Relaxed structures: ZnIn3AsTe4

In ZnIn3AsTe4, one Zn atom in 4 was replaced by Al or Cu. All runs used one cell of 36 atoms, in which the atoms and the lattice relaxed.

Al substituting for Zn in ZnIn3AsTe4 (P1), 1 in 4, relaxed in r2SCAN:
36
Lattice="6.1878 6.9008 6.9215 -6.2603 6.8878 6.9845 -6.266 -6.9292 7.0204" pbc="T T T"
In 0.077 1.346 4.265
Te -1.781 -0.763 4.84
In -3.148 4.036 5.641
In 3.056 4.026 5.635
As -4.597 1.907 6.331
As 1.656 1.889 6.305
Zn -0.028 6.881 6.941
Al -3.166 -0.006 6.973
Zn -6.249 6.874 6.975
Te -4.722 -1.98 7.848
Te -1.629 4.924 7.843
In 0.029 2.679 8.222
In -6.224 2.631 8.327
Te -1.556 0.427 9.032
Te 1.601 7.313 9
Te -7.758 0.394 9.088
Te -4.649 7.331 9.051
Te -7.674 -3.321 10.446
Te -4.564 3.599 10.445
Te 1.656 3.565 10.4
In 0.025 8.164 11.19
In -9.322 1.259 11.291
In -3.13 1.293 11.291
Te -4.926 -0.815 11.808
Te -1.822 6.117 11.767
In -0.133 4.004 12.568
In -6.322 3.973 12.663
As -7.739 1.856 13.323
As -1.503 1.871 13.295
Zn -3.179 6.862 13.937
Te -4.772 4.9 14.826
Te -1.642 11.807 14.797
In -3.144 2.629 15.231
In -9.32 2.607 15.299
Te -7.69 3.56 17.447
Te -4.967 6.083 18.762

Al substituting for Zn in ZnIn3AsTe4 (P1), 1 in 4, relaxed in PBEsol:
36
Lattice="6.0986 6.8192 6.8316 -6.1573 6.8135 6.8753 -6.1548 -6.8515 6.9149" pbc="T T T"
In 0.07 1.32 4.197
Te -1.794 -0.78 4.706
In -3.086 4.012 5.534
In 3.012 3.991 5.54
As -4.519 1.892 6.232
Al -3.099 -0.019 6.884
Zn -6.131 6.772 6.885
Zn -0.008 6.777 6.862
Te -4.696 -1.945 7.788
Te -1.651 4.891 7.783
In 0.026 2.663 8.119
In -6.128 2.622 8.217
Te -1.461 0.362 8.931
Te -4.513 7.185 8.93
Te 1.637 7.169 8.89
Te -7.572 0.332 8.967
Te 1.703 3.592 10.228
Te -7.477 -3.223 10.262
Te -4.424 3.625 10.269
In 0.016 8.066 11.017
In -9.177 1.25 11.108
In -3.08 1.276 11.121
Te -1.84 6.027 11.547
Te -4.89 -0.822 11.584
In -0.109 3.968 12.371
In -6.203 3.942 12.461
As -7.59 1.821 13.13
As -1.447 1.831 13.112
As -4.507 8.662 13.102
Zn -3.099 6.755 13.757
Te -1.656 11.697 14.635
Te -4.731 4.865 14.668
In -3.083 2.612 15.023
In -9.169 2.598 15.081
Te -7.495 3.585 17.165
Te -4.921 6 18.435

Cu substituting for Zn in ZnIn3AsTe4 (P1), 1 in 4, relaxed in r2SCAN:
36
Lattice="6.1479 6.8901 6.9009 -6.184 6.904 6.9046 -6.1594 -6.9033 6.9251" pbc="T T T"
In 0.054 1.285 4.239
Te -1.774 -0.768 4.815
In -3.165 4.016 5.594
In 3.02 4.026 5.6
As -4.446 1.832 6.297
As 1.639 1.887 6.261
Cu -3.085 -0.032 6.909
Zn -6.179 6.903 6.904
Zn -0.013 6.898 6.906
Te -4.62 -1.942 7.768
Te -1.592 4.912 7.759
In 0.023 2.645 8.198
In -6.096 2.674 8.164
Te -1.509 0.414 8.908
Te -7.619 0.44 8.963
Te -4.553 7.322 8.96
Te 1.611 7.338 8.964
Te -7.536 -3.308 10.337
Te -4.471 3.587 10.329
Te 1.695 3.59 10.323
In -2.987 1.304 11.128
In -9.172 1.32 11.155
In 0.085 8.229 11.182
Te -4.817 -0.773 11.674
Te -1.732 6.128 11.662
In -6.248 4.046 12.499
In -0.042 4.037 12.532
As -7.607 1.899 13.189
As -1.43 1.893 13.173
Zn -3.101 6.895 13.811
Te -4.685 4.915 14.677
Te -1.609 11.812 14.683
In -9.234 2.685 15.112
In -3.044 2.67 15.099
Te -7.563 3.593 17.246
Te -4.848 6.125 18.561

Cu substituting for Zn in ZnIn3AsTe4 (P1), 1 in 4, relaxed in PBEsol:
36
Lattice="6.0449 6.7945 6.8074 -6.0902 6.8153 6.8127 -6.058 -6.8082 6.8336" pbc="T T T"
In 0.033 1.259 4.171
Te -1.815 -0.774 4.702
In -3.115 3.971 5.499
In 2.974 3.985 5.508
As -4.352 1.778 6.222
As 1.62 1.848 6.18
Cu -3.014 -0.072 6.839
Zn -6.071 6.787 6.825
Zn -0.004 6.78 6.831
Te -4.603 -1.878 7.728
Te -1.625 4.871 7.713
In 0.013 2.624 8.102
In -6.005 2.662 8.052
Te -1.437 0.343 8.803
Te -7.449 0.384 8.859
Te -4.436 7.17 8.856
Te 1.628 7.185 8.863
Te -7.355 -3.191 10.178
Te -4.345 3.607 10.167
Te 1.725 3.612 10.164
In -9.043 1.3 10.997
In -2.954 1.279 10.965
In 0.063 8.117 11.029
Te -4.806 -0.777 11.466
Te -1.772 6.03 11.45
In -6.148 4.009 12.31
In -0.038 3.999 12.347
As -7.479 1.866 13.02
As -1.399 1.856 12.999
Zn -3.043 6.778 13.641
Te -4.67 4.878 14.539
Te -1.647 11.682 14.547
In -9.102 2.676 14.92
In -3.004 2.655 14.905
Te -7.391 3.618 16.994
Te -4.841 6.026 18.257
